Relaxed surfaces of In24SbAl7N32 (P1)

Miller indices refer to the conventional cell with roughly a = 10.6 Å, b = 10.6 Å, c = 10.6 Å, alpha = 80.4°, beta = 67.9°, gamma = 116.9°. A slab's termination, or an adsorbate's site, needn't be the most stable one. Unless it was free, the lattice is the bulk crystal's, which may come from another functional.

A (1-10) slab (14 Al, 48 In, 64 N and 2 Sb atoms), relaxed in r2SCAN with the first 64 atoms held:
128
Lattice="10.6293 0 0 -4.8637 9.5373 0 0 0 31.8327" pbc="T T F"
N 8.926 2.137 11.74
Al -0.727 3.785 11.732
N 1.043 6.788 11.723
In 2.156 8.596 11.714
In 10.075 0.341 12.129
N 1.119 3.476 12.057
In 2.401 5.228 12.147
N 4.199 7.935 12.278
Al 4.281 0.706 12.709
N 6.05 3.726 12.849
In 7.134 5.537 12.887
N -1.581 8.599 12.851
N 6.123 0.37 13.19
In 7.391 2.148 13.242
In -0.432 6.809 13.239
N -1.428 4.849 13.279
In 1.432 2.493 13.949
N 0.368 0.654 14.015
N 3.533 1.893 13.978
N 3.374 5.566 14.034
Al 4.364 7.198 14.074
In 4.546 3.782 14.331
In -3.137 8.613 14.336
N 6.234 6.84 14.377
N 8.364 2.47 15.132
Al -1.274 4.109 15.126
N 0.469 7.112 15.133
In 1.581 8.915 15.091
In 9.524 0.682 15.53
N 0.584 3.775 15.492
In 1.851 5.553 15.539
N 3.643 8.272 15.585
Sb 3.601 1.223 16.248
N 5.399 4.04 16.276
In 6.524 5.87 16.287
N -2.199 8.873 16.288
N 5.611 0.699 16.628
In 6.849 2.538 16.64
N -2.021 5.161 16.651
In -0.993 7.097 16.655
N -0.202 0.992 17.415
In 0.857 2.84 17.44
N 2.802 5.916 17.429
Al 3.791 7.545 17.434
N 5.654 7.193 17.771
In 3.957 4.142 17.852
In -3.72 8.967 17.851
N 2.828 2.324 18.219
N 7.786 2.813 18.537
Al -1.856 4.46 18.511
N -0.107 7.469 18.532
In 0.985 9.279 18.583
In 8.94 1.025 18.926
N -0.017 4.153 18.901
In 1.271 5.91 18.935
N 3.061 8.616 18.96
N 4.905 4.427 19.718
In 5.989 6.239 19.695
N -2.725 9.294 19.731
Al 3.094 1.428 19.861
In 6.251 2.84 20.043
N -2.561 5.533 19.971
N 4.982 1.068 20.062
In -1.573 7.491 20.063
N -3.423 9.513 7.037
Sb 5.469 6.614 7.081
N 4.534 4.838 7.244
In 2.562 1.636 7.465
N 7.387 6.173 7.617
In 5.515 3.097 7.728
In -2.187 7.97 7.666
N 4.579 1.269 7.83
N 1.518 6.439 8.167
N 9.505 1.873 8.393
In -0.032 0.094 8.599
In 2.921 4.942 8.635
In 2.646 8.102 8.552
N 1.705 3.146 8.736
Al -0.137 3.291 8.84
N 4.729 7.69 8.944
N -1.028 8.272 9.435
Al 4.815 0.396 9.471
N 6.614 3.375 9.489
In 7.664 5.194 9.467
N 6.678 0.05 9.802
In 7.967 1.799 9.809
In 0.16 6.491 9.781
N -0.892 4.576 9.975
N 0.913 0.313 10.572
N 3.916 5.22 10.611
In 2.064 2.101 10.68
Al 4.929 6.848 10.729
N 4.133 1.447 10.955
In 5.095 3.438 10.981
N 6.794 6.505 10.989
In -2.586 8.282 10.962
N 9.843 1.359 20.83
In 0.35 3.162 20.777
N 2.244 6.226 20.827
Al 3.248 7.872 20.75
N 5.081 7.551 21.134
In 3.408 4.445 21.229
In -4.297 9.321 21.222
N 2.383 2.494 21.297
Al -2.421 4.854 21.841
N -0.625 7.844 21.937
In 5.309 0.117 22.007
N 7.218 3.197 21.959
N -0.585 4.496 22.239
N 2.536 8.985 22.213
In 8.365 1.414 22.382
In 0.679 6.249 22.361
Al 2.595 1.798 23.141
N 7.509 6.054 23.077
In 5.482 6.558 23.099
N 1.551 0.155 23.21
N 4.361 4.763 23.177
In 5.578 3.074 23.309
In -2.214 7.882 23.285
N 4.403 1.394 23.416
Al 2.88 7.976 23.77
In -0.213 3.322 23.989
N 1.708 6.664 24.17
N 9.132 1.754 24.357
N 1.805 2.998 24.361
In 10.422 0.125 24.468
In 2.67 4.858 24.457
N 4.543 7.886 24.463

A (1-10) slab (14 Al, 48 In, 64 N and 2 Sb atoms), relaxed in r2SCAN with the first 64 atoms held:
128
Lattice="10.6293 0 0 -4.8637 9.5373 0 0 0 31.7348" pbc="T T F"
Al 4.281 0.706 11.541
N 6.05 3.726 11.682
In 7.134 5.537 11.72
N -1.581 8.599 11.683
N 6.123 0.37 12.022
In 7.391 2.148 12.074
N -1.428 4.849 12.111
In -0.432 6.809 12.071
N 0.368 0.654 12.847
N 3.533 1.893 12.81
In 1.432 2.493 12.781
N 3.374 5.566 12.867
Al 4.364 7.198 12.906
In 4.546 3.782 13.164
N 6.234 6.84 13.209
In -3.137 8.613 13.169
In 1.581 8.915 13.923
N 8.364 2.47 13.964
Al -1.274 4.109 13.959
N 0.469 7.112 13.965
N 0.584 3.775 14.324
In 9.524 0.682 14.362
In 1.851 5.553 14.372
N 3.643 8.272 14.417
Sb 3.601 1.223 15.08
N 5.399 4.04 15.108
In 6.524 5.87 15.119
N -2.199 8.873 15.12
N 5.611 0.699 15.46
In 6.849 2.538 15.472
N -2.021 5.161 15.483
In -0.993 7.097 15.487
N -0.202 0.992 16.248
In 0.857 2.84 16.273
N 2.802 5.916 16.261
Al 3.791 7.545 16.266
N 5.654 7.193 16.603
In 3.957 4.142 16.685
In -3.72 8.967 16.683
N 2.828 2.324 17.051
Al -1.856 4.46 17.343
N 7.786 2.813 17.37
N -0.107 7.469 17.365
In 0.985 9.279 17.415
N -0.017 4.153 17.734
In 8.94 1.025 17.758
In 1.271 5.91 17.767
N 3.061 8.616 17.793
In 5.989 6.239 18.527
N 4.905 4.427 18.55
N -2.725 9.294 18.563
Al 3.094 1.428 18.693
N -2.561 5.533 18.803
N 4.982 1.068 18.895
In 6.251 2.84 18.876
In -1.573 7.491 18.895
N 9.862 1.344 19.633
In 0.346 3.152 19.624
N 2.252 6.23 19.65
Al 3.229 7.878 19.642
In 3.402 4.435 20.039
N 5.074 7.569 19.967
In -4.273 9.321 20.057
N 2.389 2.491 20.188
N 1.576 6.409 6.949
N 9.53 1.88 7.207
In 2.715 8.046 7.404
N 1.709 3.118 7.64
In 10.466 0.114 7.695
Al -0.086 3.282 7.696
In 2.773 4.871 7.672
N 4.702 7.814 7.932
N 6.48 3.396 8.107
N -1.015 8.285 8.308
In 7.864 1.865 8.518
In 7.634 5.033 8.511
In 0.107 6.524 8.516
N 6.7 0.039 8.638
Al 4.861 0.172 8.673
N -0.9 4.583 8.817
In 2.099 2.103 9.449
N 3.953 5.227 9.441
N 0.978 0.315 9.465
Al 4.933 6.886 9.54
In 5.152 3.438 9.738
In -2.545 8.255 9.738
N 4.166 1.474 9.794
N 6.805 6.508 9.8
N 8.888 2.142 10.525
N 1.028 6.78 10.502
Al -0.728 3.775 10.633
In 2.192 8.561 10.603
In 10.074 0.375 10.948
N 1.127 3.453 10.9
In 2.393 5.228 10.961
N 4.235 7.933 11.094
Al -2.401 4.8 20.68
In 5.316 0.096 20.78
N 7.225 3.159 20.77
N -0.668 7.824 20.796
In 8.383 1.375 21.15
N -0.568 4.474 21.076
In 0.689 6.241 21.138
N 2.511 8.953 21.109
N 4.346 4.776 21.928
In 5.391 6.605 21.898
N 1.565 0.128 21.98
Al 2.533 1.801 21.969
N 7.482 5.939 22.095
N 4.395 1.442 22.256
In 5.681 3.194 22.3
In -2.149 7.878 22.337
In -0.223 3.511 23.043
Al 2.708 8.238 22.998
N 9.353 1.681 23.085
N 1.67 6.6 23.108
N 1.812 2.964 23.231
In 2.757 4.78 23.276
N 4.495 7.855 23.327
In 5.682 9.521 23.296
In 4.772 0.247 23.973
N 6.652 3.492 24.176
N 1.934 9.42 24.238
Sb 7.552 5.303 24.257
N -1.354 8.195 24.314
In 7.689 1.722 24.362
In -0.037 6.591 24.41
N -1.109 4.811 24.467

A (001) slab (14 Al, 48 In, 64 N and 2 Sb atoms), relaxed in r2SCAN with the first 64 atoms held:
128
Lattice="10.7147 0 0 4.9427 9.5334 0 0 0 31.8038" pbc="T T F"
N 7.402 0.352 11.697
In 5.629 3.394 11.845
In 13.532 8.058 11.853
N 4.556 5.308 11.973
In 8.796 1.966 12.138
N 7.678 3.778 12.19
Al 5.899 6.759 12.215
N 4.907 8.386 12.212
N 9.517 8.149 12.778
In 2.821 1.702 12.956
In 10.736 6.359 12.955
N 12.545 3.659 13.073
In 5.918 0.222 13.286
N 4.878 2.077 13.317
Al 3.132 5.084 13.343
N 12.824 6.696 13.346
N 6.738 6.492 13.928
N 9.986 2.011 13.965
In 5.015 9.528 14.041
In 7.947 4.69 14.072
N 2.112 0.37 14.44
Al 11.133 3.441 14.422
In 8.127 8.085 14.434
N 10.032 5.024 14.487
N 3.942 4.802 15.069
In 5.049 2.937 15.233
In 12.826 7.774 15.212
N 11.431 9.432 15.37
Sb 8.181 1.552 15.456
In 5.296 6.417 15.548
N 14.887 8.248 15.534
N 7.148 3.381 15.625
N 11.863 3.101 16.179
In 2.278 1.245 16.349
In 10.05 6.142 16.341
N 8.859 7.977 16.52
In 2.514 4.697 16.705
N 12.105 6.483 16.72
N 4.36 1.593 16.764
Al 10.179 9.409 16.787
N 9.044 1.384 17.376
In 7.226 4.475 17.506
In 15.157 9.037 17.482
N 6.104 6.354 17.627
In 10.423 3.032 17.798
N 9.286 4.814 17.807
Al 7.472 7.785 17.869
N 6.501 9.441 17.872
N 11.139 9.211 18.455
In 4.429 2.731 18.602
In 12.33 7.387 18.611
N 3.346 4.638 18.756
N 6.482 3.126 18.948
In 7.546 1.293 18.972
Al 4.686 6.096 19.011
N 14.413 7.738 19.009
N 8.365 7.52 19.531
In 1.631 1.042 19.713
In 9.54 5.695 19.718
N 11.256 2.944 19.845
N 3.682 1.407 20.072
Al 12.603 4.396 20.11
N 11.62 6.04 20.125
In 9.718 9.121 20.09
N 8.054 7.062 7.283
In 1.225 0.909 7.463
N 3.29 1.092 7.544
In 9.221 5.376 7.471
N 10.726 2.559 7.657
N 11.253 5.622 7.746
In 9.06 8.764 7.872
Al 11.801 3.953 8.126
N 5.225 5.299 8.451
In 6.341 3.582 8.619
In 13.976 8.747 8.626
N 5.366 8.839 8.634
In 6.451 6.972 8.69
N 7.955 0.963 8.773
Al 9.319 2.293 8.89
N 8.395 3.957 8.855
In 3.481 1.918 9.511
N 2.311 3.74 9.506
In 11.268 6.81 9.516
N 10.159 8.692 9.768
In 3.705 5.36 9.887
N 13.33 7.199 9.885
Al 6.543 0.62 9.999
N 5.529 2.224 10.015
N 10.249 2.017 10.575
In 0.701 0.168 10.668
In 8.42 5.147 10.715
N 7.316 7.029 10.851
N 10.495 5.485 11.04
N 2.763 0.575 11.083
In 11.566 3.64 11.128
Al 8.668 8.444 11.109
N 5.576 5.811 20.658
In 14.5 8.882 20.842
In 6.772 3.999 20.864
N 8.443 1.249 20.973
In 6.906 7.429 21.14
Al 9.795 2.698 21.183
N 5.83 9.268 21.223
N 8.853 4.362 21.304
N 2.779 4.131 21.789
In 3.918 2.298 22.02
In 11.674 7.116 22.048
N 10.633 9.05 22.084
In 4.139 5.758 22.271
N 13.721 7.541 22.317
Al 6.99 0.975 22.373
N 6.022 2.629 22.39
N 10.676 2.39 22.897
N 7.958 7.392 23.115
Al 9.042 8.927 23.084
In 1.198 0.614 23.18
In 11.876 4.117 23.152
In 9.005 5.472 23.297
N 3.249 0.918 23.448
N 11.032 5.912 23.657
N 7.813 0.694 24.02
In 6.267 3.864 24.124
N 5.257 5.679 24.076
In 14.031 8.615 24.09
In 9.029 2.348 24.281
N 5.311 8.773 24.585
N 8.21 4.157 24.794
Sb 6.473 7.149 24.822

A (-111) slab (14 Al, 48 In, 64 N and 2 Sb atoms), relaxed in r2SCAN with the first 64 atoms held:
128
Lattice="11.1446 0 0 0.0964 13.7774 0 0 0 24.5763" pbc="T T F"
N 9.093 1.836 9.972
N 3.468 11.856 10.235
In 0.089 1.686 10.311
In 5.748 1.666 10.3
N 9.053 8.407 10.284
In 0.1 8.534 10.349
In 5.656 11.945 10.319
In 0.312 11.975 10.324
N 3.58 1.759 10.436
N 3.464 4.878 10.377
In 0.217 5.069 10.37
In 5.651 5.081 10.357
N 9.199 5.271 10.428
In 5.812 8.524 10.352
N 9.243 12.065 10.386
N 3.642 8.691 10.455
In 8.52 3.44 11.339
N 0.85 6.829 11.349
In 2.972 6.822 11.331
N 6.593 6.776 11.324
Al 8.509 6.794 11.329
N 1.033 10.229 11.318
Al 2.953 10.251 11.302
N 6.552 13.654 11.327
Sb 8.555 0.036 11.413
N 1.01 3.33 11.356
Al 2.919 3.302 11.384
N 6.396 3.366 11.362
N 6.433 10.283 11.358
In 8.547 10.25 11.397
N 0.848 13.733 11.38
In 2.996 13.714 11.378
N 3.506 10.161 13.163
N 3.465 3.188 13.293
In 0.211 3.314 13.343
In 5.657 3.327 13.342
N 9.057 6.64 13.251
In 0.105 6.788 13.327
In 5.808 6.779 13.324
In 0.262 10.235 13.325
In 5.693 10.226 13.343
N 3.582 0.033 13.435
N 9.178 3.468 13.415
N 3.631 6.937 13.393
In 5.846 13.64 13.393
In 0.189 13.662 13.414
N 9.233 10.35 13.451
N 9.194 13.44 13.706
Al 2.965 8.571 14.184
N 6.587 5.032 14.306
Al 8.503 5.036 14.301
N 0.83 5.078 14.347
In 2.949 5.092 14.304
N 1.042 8.48 14.294
N 6.466 8.515 14.322
N 1.013 1.598 14.351
Al 2.919 1.592 14.353
N 6.391 1.624 14.357
In 8.519 1.645 14.408
In 8.576 8.497 14.357
N 0.924 11.934 14.38
N 6.64 11.889 14.358
In 3.035 11.956 14.369
Al 8.564 11.838 14.487
N 9.106 0.095 7.402
N 9.118 3.308 7.359
In 5.589 3.386 7.473
In 11.16 3.401 7.462
N 3.556 3.528 7.499
In 0.059 6.796 7.541
N 9.172 6.986 7.487
In 5.641 10.245 7.494
In 11.209 10.266 7.516
N 3.605 10.407 7.465
In 0.097 13.712 7.474
In 5.641 13.722 7.489
In 5.623 6.821 7.563
N 9.178 10.132 7.625
N 3.614 13.568 7.58
N 3.6 6.659 7.742
Al 8.517 1.715 8.128
N 6.58 1.653 8.209
N 1.07 11.989 8.243
In 8.582 12.043 8.235
N 0.849 1.661 8.268
In 2.955 1.684 8.313
N 1.034 5.07 8.304
N 6.462 5.073 8.33
In 8.572 5.134 8.297
N 0.9 8.539 8.318
N 6.633 8.542 8.277
In 3.008 8.584 8.346
Al 3.008 11.964 8.305
N 6.478 11.987 8.3
Al 2.97 5.04 8.417
Al 8.57 8.522 8.351
N 3.58 8.519 16.073
N 3.54 1.506 16.202
N 9.12 4.95 16.171
N 9.18 11.771 16.332
In 0.17 5.035 16.406
In 5.836 5.046 16.411
N 3.66 5.134 16.381
In 0.315 8.535 16.384
In 5.763 8.522 16.402
N 9.286 8.595 16.447
N 3.748 12.096 16.444
In 0.24 1.619 16.477
In 5.735 1.612 16.466
N 9.228 1.755 16.498
In 0.224 11.937 16.481
In 5.91 11.937 16.498
Al 8.389 3.363 16.879
Al 2.894 13.689 16.86
Al 8.443 10.174 16.956
In 2.801 3.326 17.115
In 8.392 6.777 17.115
In 2.868 10.282 17.123
In 8.476 13.675 17.149
N 6.655 3.322 17.243
N 1.045 6.76 17.209
N 1.165 13.646 17.249
N 6.701 10.173 17.278
N 6.388 6.793 17.426
N 0.808 3.361 17.505
Sb 3.006 6.864 17.463
N 0.874 10.217 17.509
N 6.475 13.682 17.503

A (1-11) slab (14 Al, 48 In, 64 N and 2 Sb atoms), relaxed in r2SCAN with the first 62 atoms held:
128
Lattice="11.1446 0 0 0.0503 11.9871 0 0 0 26.8116" pbc="T T F"
Al 2.819 0.872 10.73
N 9.079 3.117 10.682
N 0.895 0.983 10.82
N 6.319 1.011 10.785
In 8.429 1.046 10.803
In 0.102 2.982 10.776
In 5.588 2.992 10.756
N 0.745 7.039 10.787
N 6.512 7.034 10.813
Al 8.418 7.035 10.819
In 2.873 7.09 10.765
In 5.715 9.028 10.807
In 11.148 9.025 10.796
N 8.957 8.961 10.924
N 3.485 0.094 12.37
Sb 2.909 4.107 12.398
N 9.081 6.13 12.385
In 5.662 0.026 12.529
In 11.103 0.029 12.52
N 6.25 4.075 12.478
In 8.398 4.073 12.497
In 5.591 6.11 12.533
N 0.753 10.038 12.494
In 2.876 10.02 12.501
N 6.497 10.014 12.547
Al 8.412 10.018 12.529
N 0.81 4.023 12.557
In 0.104 6.089 12.556
N 8.96 11.941 12.668
N 3.452 6.404 12.753
N 9.102 9.128 14.058
In 2.802 1.019 14.208
N 0.683 1.062 14.222
In 5.715 3.033 14.244
N 3.501 3.094 14.154
In 8.437 7.078 14.232
In 5.555 9.059 14.25
N 6.441 1.021 14.268
Al 8.357 1.017 14.265
In 11.059 3.027 14.274
N 0.898 7.067 14.299
N 6.326 7.089 14.254
Al 2.822 7.196 14.349
In 0.121 9.072 14.262
N 8.87 2.944 14.364
N 3.368 9.081 14.452
N 9.031 0.142 15.838
N 3.491 6.172 15.845
N 0.691 4.079 15.929
In 8.424 10.054 15.882
In 0.065 0.071 15.994
In 5.511 0.071 15.98
N 6.436 4.04 15.983
Al 8.355 4.024 15.96
In 2.805 4.118 15.961
N 8.909 5.886 16.036
In 5.664 6.047 15.961
In 11.096 6.065 15.97
N 0.913 10.071 15.993
Al 2.823 10.1 16.021
N 6.299 10.078 15.956
N 3.318 0.023 16.12
N 0.745 0.982 7.167
N 3.69 3.001 7.21
N 6.33 6.956 7.174
N 9.292 8.989 7.318
N 6.571 0.991 7.395
In 5.742 2.886 7.433
N 1.015 6.939 7.395
In 2.775 1.161 7.492
In 10.983 2.827 7.461
In 8.351 7.161 7.529
In 0.199 8.842 7.465
In 5.434 8.808 7.472
N 8.936 2.991 7.678
N 3.379 8.929 7.661
Al 8.289 1.292 7.806
Al 2.74 7.234 7.783
In 2.892 4.008 8.908
In 0.146 0.011 8.98
In 5.577 0.002 8.996
N 9.12 0.096 8.967
N 0.759 3.995 8.99
In 5.751 6.021 9.017
In 11.163 5.991 9.025
N 3.571 6.06 8.972
N 6.354 9.992 8.975
In 8.486 10.031 8.993
N 6.51 4.036 9.084
Al 8.421 4.067 9.134
N 0.958 10.014 9.093
Al 2.873 10.016 9.105
N 3.435 11.862 9.167
N 8.976 5.944 9.255
N 3.412 2.712 10.681
N 3.55 9.138 10.676
N 9.041 3.11 17.517
N 3.52 9.161 17.56
Al 2.79 1.089 17.729
N 6.245 1.099 17.709
In 8.356 1.06 17.655
In 0.056 3.053 17.736
N 6.482 7.025 17.746
Al 8.403 7.001 17.66
N 0.717 7.074 17.708
In 2.839 7.12 17.682
N 8.966 8.867 17.654
In 5.694 9.032 17.719
N 0.868 1.061 17.765
N 3.346 2.956 17.759
In 5.541 3.075 17.778
In 11.158 9.058 17.754
Al 2.673 4.203 19.013
In 8.257 4.26 19.151
N 3.483 5.807 19.219
N 9.055 6.168 19.202
In 2.718 10.299 19.186
N 3.444 0.233 19.264
In 5.531 5.868 19.294
In 11.097 5.904 19.297
N 9.057 11.811 19.25
In 5.533 11.929 19.287
In 11.128 11.892 19.313
N 0.917 4.076 19.391
N 6.445 10.078 19.413
N 6.275 3.944 19.601
Sb 8.451 9.876 19.601
N 0.726 9.963 19.575
